Relaxed point defects in Y4Si3 (I-43d)

Each is one defect in a periodic cell, named by the atoms that it adds and removes. Nearby atoms may have rearranged, and its site needn't be the most stable one. Unless it was free, the lattice is the bulk crystal's, which may come from another functional.

One interstitial Se atom (SeSi30Y40), relaxed in r2SCAN with the lattice free:
71
Lattice="0.0322 -8.8112 0.0269 0.0743 -8.8381 8.8767 -21.8649 -22.0145 22.0861" pbc="T T T"
Y -2.662 -7.053 2.785
Y -0.569 -3.79 3.643
Si -2.12 -9.805 4.408
Y -3.719 -12.551 4.976
Y -4.896 -9.305 4.991
Si -4.34 -6.52 5.495
Y -1.563 -7.088 6.043
Si -0.968 -13.084 6.429
Y -7.076 -11.53 7.236
Y -1.511 -10.327 7.181
Si -4.293 -10.941 7.746
Y -3.878 -13.735 8.216
Y -4.866 -16.992 8.29
Si -2.097 -16.38 8.862
Si -6.548 -14.285 8.871
Y -0.852 -13.488 9.131
Y -8.099 -16.991 9.471
Y -9.298 -13.74 9.465
Si -8.693 -10.962 9.978
Y -2.636 -19.116 10.491
Y -5.918 -11.535 10.51
Si -3.231 -13.134 11.027
Si -5.348 -17.561 11.086
Y -11.448 -15.96 11.694
Y -5.898 -14.79 11.655
Si -8.671 -15.381 12.204
Y -8.077 -18.158 12.736
Y -9.22 -21.413 12.755
Si -6.447 -20.876 13.32
Si -10.849 -18.696 13.332
Y -12.463 -21.428 13.923
Y -13.62 -18.173 13.914
Si -13.069 -15.396 14.438
Y -7.016 -23.619 14.944
Y -10.287 -15.971 14.953
Si -9.728 -22.001 15.546
Si -7.544 -17.591 15.525
Y -15.696 -20.453 16.137
Y -10.237 -19.216 16.116
Si -12.994 -19.814 16.673
Y -13.562 -25.848 17.206
Y -12.443 -22.595 17.187
Si -10.804 -25.307 17.777
Si -15.221 -23.144 17.791
Y -16.759 -25.848 18.414
Y -17.977 -22.555 18.381
Si -17.421 -19.79 18.968
Y -11.355 -28.047 19.419
Y -14.629 -20.41 19.417
Si -14.093 -26.432 20.002
Si -11.918 -22.02 19.979
Y -20.217 -24.729 20.568
Y -14.627 -23.652 20.589
Si -17.419 -24.263 21.105
Y -16.792 -27.038 21.635
Y -17.983 -30.305 21.682
Si -19.609 -27.565 22.135
Si -15.176 -29.764 22.219
Y -21.269 -30.041 22.758
Si -21.825 -24.056 23.172
Y -19.097 -24.971 23.818
Y -15.772 -32.531 23.875
Si -20.885 -27.314 24.044
Si -18.437 -30.982 24.457
Si -16.254 -26.493 24.459
Y -18.657 -28.253 25.115
Si -21.613 -28.734 25.711
Y -21.171 -31.449 26.013
Se -19.495 -34.048 26.707
Y -20.119 -36.926 28.285
Si -20.669 -30.853 28.831
